Relaxed point defects in Ta2Rh5Ge (P4/mmm)

Each is one defect in a periodic cell, named by the atoms that it adds and removes. Nearby atoms may have rearranged, and its site needn't be the most stable one. Unless it was free, the lattice is the bulk crystal's, which may come from another functional.

One Ta vacancy (Ge8Rh40Ta15), relaxed in r2SCAN:
63
Lattice="0 -7.8599 7.5796 -7.8599 0 7.5796 -15.7199 -15.7199 15.1592" pbc="T T T"
Ta -1.965 -1.965 3.79
Rh -1.966 -3.926 5.616
Rh -3.926 -1.966 5.616
Ta -7.863 -7.863 7.586
Ta -3.927 -7.863 7.586
Rh -5.895 -5.895 7.563
Rh -1.965 -5.895 7.58
Ta -7.863 -3.927 7.586
Rh -5.895 -1.965 7.58
Rh -7.864 -9.826 9.543
Rh -3.926 -9.826 9.543
Rh -9.826 -7.864 9.543
Rh -5.895 -7.861 9.533
Rh -7.861 -5.895 9.533
Rh -9.826 -3.926 9.543
Ta -9.825 -9.825 11.369
Ta -5.895 -9.843 11.369
Ge -7.858 -7.858 11.369
Ge -3.932 -7.858 11.369
Ta -9.843 -5.895 11.369
Ta -5.895 -5.895 11.369
Ge -7.858 -3.932 11.369
Rh -9.824 -11.786 13.196
Rh -5.895 -11.799 13.222
Rh -11.786 -9.824 13.196
Rh -7.864 -9.826 13.196
Rh -9.826 -7.864 13.196
Rh -5.895 -7.861 13.206
Rh -11.799 -5.895 13.222
Rh -7.861 -5.895 13.206
Rh -13.755 -13.755 15.175
Rh -9.825 -13.755 15.159
Ta -11.787 -11.787 15.153
Rh -13.755 -9.825 15.159
Rh -9.825 -9.825 15.159
Ta -7.863 -7.863 15.153
Rh -15.724 -17.684 17.122
Rh -11.786 -17.684 17.122
Rh -17.684 -15.724 17.122
Rh -13.755 -15.711 17.096
Rh -15.711 -13.755 17.096
Rh -11.799 -13.755 17.096
Rh -17.684 -11.786 17.122
Rh -13.755 -11.799 17.096
Ta -13.755 -17.666 18.949
Ge -15.592 -15.592 18.949
Ge -11.918 -15.592 18.949
Ta -17.666 -13.755 18.949
Ge -15.592 -11.918 18.949
Ge -11.918 -11.918 18.949
Rh -13.755 -19.649 20.785
Rh -15.724 -17.684 20.775
Rh -17.684 -15.724 20.775
Rh -13.755 -15.711 20.802
Rh -19.649 -13.755 20.785
Rh -15.711 -13.755 20.802
Ta -19.647 -19.647 22.745
Ta -15.723 -19.647 22.733
Rh -17.685 -17.685 22.739
Ta -19.647 -15.723 22.733
Rh -19.649 -21.615 24.692
Rh -21.615 -19.649 24.692
Ge -19.652 -19.652 26.529

One Rh vacancy (Ge8Rh39Ta16), relaxed in r2SCAN:
63
Lattice="0 -7.8599 7.5796 -7.8599 0 7.5796 -15.7199 -15.7199 15.1592" pbc="T T T"
Ge -3.931 -3.931 3.793
Ta -1.965 -1.965 3.79
Rh -1.96 -3.931 5.631
Rh -3.931 -1.96 5.631
Ta -7.856 -7.856 7.58
Ta -3.934 -7.856 7.58
Rh -5.895 -5.895 7.58
Rh -1.965 -5.895 7.58
Ta -7.856 -3.934 7.58
Ta -3.934 -3.934 7.58
Rh -5.895 -1.965 7.58
Rh -7.859 -9.83 9.528
Rh -3.931 -9.83 9.528
Rh -9.83 -7.859 9.528
Rh -5.895 -7.857 9.546
Rh -7.857 -5.895 9.546
Rh -9.83 -3.931 9.528
Ge -7.859 -11.791 11.373
Ta -9.825 -9.825 11.369
Ta -5.895 -9.825 11.369
Ge -11.791 -7.859 11.373
Ge -7.859 -7.859 11.366
Ge -3.931 -7.859 11.366
Ta -9.825 -5.895 11.369
Ge -7.859 -3.931 11.366
Rh -9.83 -11.791 13.21
Rh -5.895 -11.793 13.193
Rh -11.791 -9.83 13.21
Rh -7.859 -9.82 13.21
Rh -9.82 -7.859 13.21
Rh -5.895 -7.858 13.239
Rh -11.793 -5.895 13.193
Rh -7.858 -5.895 13.239
Rh -9.825 -13.755 15.159
Ta -11.786 -11.786 15.159
Rh -13.755 -9.825 15.159
Rh -9.825 -9.825 15.159
Ta -7.863 -7.863 15.159
Rh -15.719 -17.68 17.108
Rh -11.791 -17.68 17.108
Rh -17.68 -15.719 17.108
Rh -13.755 -15.718 17.079
Rh -15.718 -13.755 17.079
Rh -11.792 -13.755 17.079
Rh -17.68 -11.791 17.108
Rh -13.755 -11.792 17.079
Ta -13.755 -17.685 18.949
Ta -17.685 -13.755 18.949
Ta -13.755 -13.755 18.884
Ge -15.719 -15.719 18.953
Rh -13.755 -19.652 20.819
Rh -15.719 -17.69 20.79
Rh -17.69 -15.719 20.79
Rh -13.755 -15.717 20.772
Rh -19.652 -13.755 20.819
Rh -15.717 -13.755 20.772
Ta -15.723 -19.646 22.739
Rh -17.685 -17.685 22.739
Ta -19.646 -15.723 22.739
Rh -19.653 -21.615 24.705
Rh -21.615 -19.653 24.705
Ge -19.651 -19.651 26.525
Ta -21.615 -21.615 26.594

One Ge vacancy (Ge7Rh40Ta16), relaxed in r2SCAN:
63
Lattice="0 -7.8599 7.5796 -7.8599 0 7.5796 -15.7199 -15.7199 15.1592" pbc="T T T"
Ge -3.93 -3.93 3.79
Rh -1.964 -3.912 5.591
Rh -3.912 -1.964 5.591
Ta -3.93 -7.86 7.58
Rh -5.868 -5.868 7.605
Rh -1.992 -5.868 7.555
Ta -7.86 -3.93 7.58
Ta -3.93 -3.93 7.58
Rh -5.868 -1.992 7.555
Rh -7.86 -9.831 9.531
Rh -9.831 -7.86 9.531
Rh -5.889 -7.86 9.531
Rh -7.86 -5.889 9.531
Rh -3.912 -9.824 9.568
Rh -9.824 -3.912 9.568
Ge -11.79 -11.79 11.369
Ta -9.825 -9.825 11.369
Ta -5.895 -9.825 11.369
Ge -7.86 -7.86 11.369
Ta -9.825 -5.895 11.369
Ta -5.895 -5.895 11.369
Rh -9.824 -11.808 13.171
Rh -5.896 -11.808 13.171
Rh -11.808 -9.824 13.171
Rh -7.86 -9.831 13.208
Rh -9.831 -7.86 13.208
Rh -5.889 -7.86 13.208
Rh -11.808 -5.896 13.171
Rh -7.86 -5.889 13.208
Rh -13.728 -13.728 15.134
Rh -9.852 -9.852 15.134
Ta -15.72 -15.72 15.162
Ta -11.79 -15.72 15.159
Rh -9.852 -13.728 15.184
Ta -15.72 -11.79 15.159
Ta -11.79 -11.79 15.159
Rh -13.728 -9.852 15.184
Rh -15.72 -17.674 17.06
Rh -11.808 -17.684 17.147
Rh -17.674 -15.72 17.06
Rh -13.766 -15.72 17.06
Rh -15.72 -13.766 17.06
Rh -11.808 -13.756 17.147
Rh -17.684 -11.808 17.147
Rh -13.756 -11.808 17.147
Ge -15.72 -19.637 18.949
Ta -17.533 -17.533 18.949
Ta -13.907 -17.533 18.949
Ge -19.637 -15.72 18.949
Ge -11.802 -15.72 18.949
Ta -17.533 -13.907 18.949
Ta -13.907 -13.907 18.949
Ge -15.72 -11.802 18.949
Rh -13.756 -19.632 20.751
Rh -15.72 -17.674 20.838
Rh -17.674 -15.72 20.838
Rh -13.766 -15.72 20.838
Rh -19.632 -13.756 20.751
Rh -15.72 -13.766 20.838
Ta -15.72 -15.72 22.736
Rh -17.712 -17.712 22.764
Rh -19.632 -21.616 24.727
Rh -21.616 -19.632 24.727
